Relaxed structures from a DFT study of a free-standing (110) film of 8 cation layers cut from polar orthorhombic (Pca21) Hf0.5Zr0.5O2; polar axis c, Hf and Zr in alternate planes, with 3 × (O added as a peroxide) on each face per 37 Å² cell

They can include metastable forms, forms that only their symmetry keeps from distorting, and reference structures, such as a clean host or a free molecule. Many lattices were held, and may come from another functional. Learned potentials proposed many of the starting structures, and made any amorphous part.

A film (8 Hf, 38 O and 8 Zr atoms), relaxed in r2SCAN+rVV10:
54
Lattice="5.0607 0 0 0 7.2744 0 0 0 29.5" pbc="T T F"
O 1.565 0.905 6.993
O 2.061 4.69 7.333
O 2.419 1.518 8.056
O 4.585 5.965 8.138
O 4.544 4.511 8.191
Zr 1.271 3.321 8.619
O 2.095 5.34 8.653
Hf 1.11 7.223 8.699
O 0.028 1.687 9.023
O 2.862 3.187 9.898
Hf 3.796 5.157 10.067
O 2.44 7.155 10.364
Zr 3.755 1.464 10.493
O 0.402 4.025 10.547
O 4.993 6.852 10.597
O 0.002 1.766 12.031
O 2.998 4.764 11.966
O 2.496 1.897 12.244
Zr 1.242 0.019 12.269
Hf 1.277 3.604 12.343
O 0.567 5.5 12.924
O 3.109 7.046 13.306
Hf 3.79 1.716 13.893
Zr 3.774 5.238 13.946
O 0.005 3.371 14.076
O 0.526 0.602 14.206
O 2.539 3.542 14.213
O 3.036 1.166 15.674
O 5.032 5.546 15.651
O 2.507 5.692 15.764
Zr 1.237 3.836 15.878
Hf 1.233 0.068 16.028
O 0.532 2.027 16.533
O 3.069 3.543 16.977
Hf 3.768 5.479 17.481
Zr 3.762 1.744 17.63
O 5.017 7.164 17.725
O 2.498 0.01 17.843
O 0.526 4.404 17.833
O 3.061 4.952 19.313
O 5.022 2.072 19.358
O 2.493 2.165 19.399
Zr 1.226 0.346 19.495
Hf 1.29 3.863 19.645
O 0.53 5.805 20.109
O 2.901 0.022 20.616
Hf 3.728 1.844 21.195
Zr 3.92 5.57 21.238
O 5.056 3.608 21.31
O 0.428 0.842 21.534
O 2.566 3.887 21.451
O 4.535 0.181 22.444
O 2.579 2.866 22.507
O 0.023 4.467 22.492

A film (8 Hf, 38 O and 8 Zr atoms), relaxed in r2SCAN+rVV10:
54
Lattice="5.0607 0 0 0 7.2744 0 0 0 29.6" pbc="T T F"
O 1.996 2.247 6.982
O 4.98 4.488 6.982
O 2.234 0.884 7.254
O 4.929 5.481 8.072
O 4.681 1.163 8.194
Zr 1.305 3.636 8.218
O 2.412 5.366 8.363
Hf 1.237 7.016 8.519
O 0.628 1.748 9.134
O 3.099 3.193 9.461
Hf 3.756 5.169 9.905
Zr 3.823 1.503 10.172
O 2.533 7.141 10.194
O 0.493 4.062 10.265
O 5.057 6.814 10.305
O 3.011 4.718 11.748
O 5.057 1.771 11.793
O 2.507 1.923 11.917
Zr 1.257 0.034 12
Hf 1.242 3.606 12.104
O 0.554 5.515 12.666
O 3.084 7.044 13.077
Hf 3.77 1.73 13.604
Zr 3.775 5.233 13.733
O 5.044 3.374 13.838
O 0.516 0.617 13.943
O 2.515 3.537 13.96
O 3.05 1.192 15.414
O 0.005 5.522 15.407
O 2.537 5.7 15.537
Hf 1.258 0.074 15.729
Zr 1.247 3.83 15.659
O 0.571 2.024 16.299
O 3.095 3.566 16.692
Hf 3.808 5.46 17.272
Zr 3.77 1.774 17.35
O 5.024 7.173 17.375
O 2.531 0.024 17.589
O 0.471 4.303 17.648
O 2.46 2.214 19.019
Zr 1.222 0.329 19.127
O 2.938 5.035 19.07
O 4.968 1.916 19.251
Hf 1.266 3.911 19.547
O 0.334 5.878 19.717
O 2.563 0.103 20.589
Hf 3.639 1.844 20.916
O 4.629 3.724 20.967
Zr 3.804 5.744 20.998
O 2.015 4.558 21.425
O 2.058 3.104 21.477
O 4.954 0.275 21.553
O 4.595 4.377 22.285
O 4.101 0.883 22.618

A film (8 Hf, 38 O and 8 Zr atoms), relaxed in r2SCAN+rVV10:
54
Lattice="5.0607 0 0 0 7.2744 0 0 0 29.3" pbc="T T F"
O 2.008 2.243 7.013
O 4.994 4.482 7.016
O 2.246 0.88 7.286
O 4.944 5.477 8.104
O 4.692 1.157 8.229
Zr 1.32 3.632 8.252
O 2.426 5.362 8.394
Hf 1.25 7.012 8.553
O 0.64 1.744 9.167
O 3.115 3.189 9.491
Hf 3.77 5.167 9.932
Zr 3.836 1.498 10.209
O 2.546 7.137 10.226
O 0.508 4.059 10.297
O 0.01 6.81 10.342
O 0.011 1.771 11.829
O 3.028 4.708 11.775
Zr 1.271 0.035 12.038
O 2.524 1.92 11.951
Hf 1.257 3.598 12.132
O 0.578 5.51 12.702
O 3.117 7.044 13.086
Hf 3.788 1.719 13.646
Zr 3.782 5.233 13.746
O 5.056 3.378 13.871
O 0.549 0.622 13.983
O 2.533 3.525 13.993
O 3.065 1.161 15.449
O 5.047 5.553 15.432
O 2.521 5.69 15.541
Zr 1.248 3.836 15.666
Hf 1.251 0.076 15.8
O 0.561 2.028 16.326
O 3.091 3.546 16.753
Hf 3.784 5.483 17.264
Zr 3.778 1.744 17.405
O 5.036 7.166 17.503
O 2.516 0.01 17.62
O 0.544 4.41 17.615
O 5.038 2.075 19.137
O 3.078 4.952 19.094
O 2.509 2.166 19.175
Zr 1.242 0.348 19.271
Hf 1.305 3.863 19.427
O 0.547 5.807 19.889
O 2.917 0.023 20.394
Hf 3.743 1.846 20.972
Zr 3.937 5.572 21.018
O 0.011 3.61 21.092
O 2.582 3.887 21.23
O 0.444 0.844 21.309
O 4.553 0.183 22.221
O 2.595 2.866 22.287
O 0.039 4.469 22.273
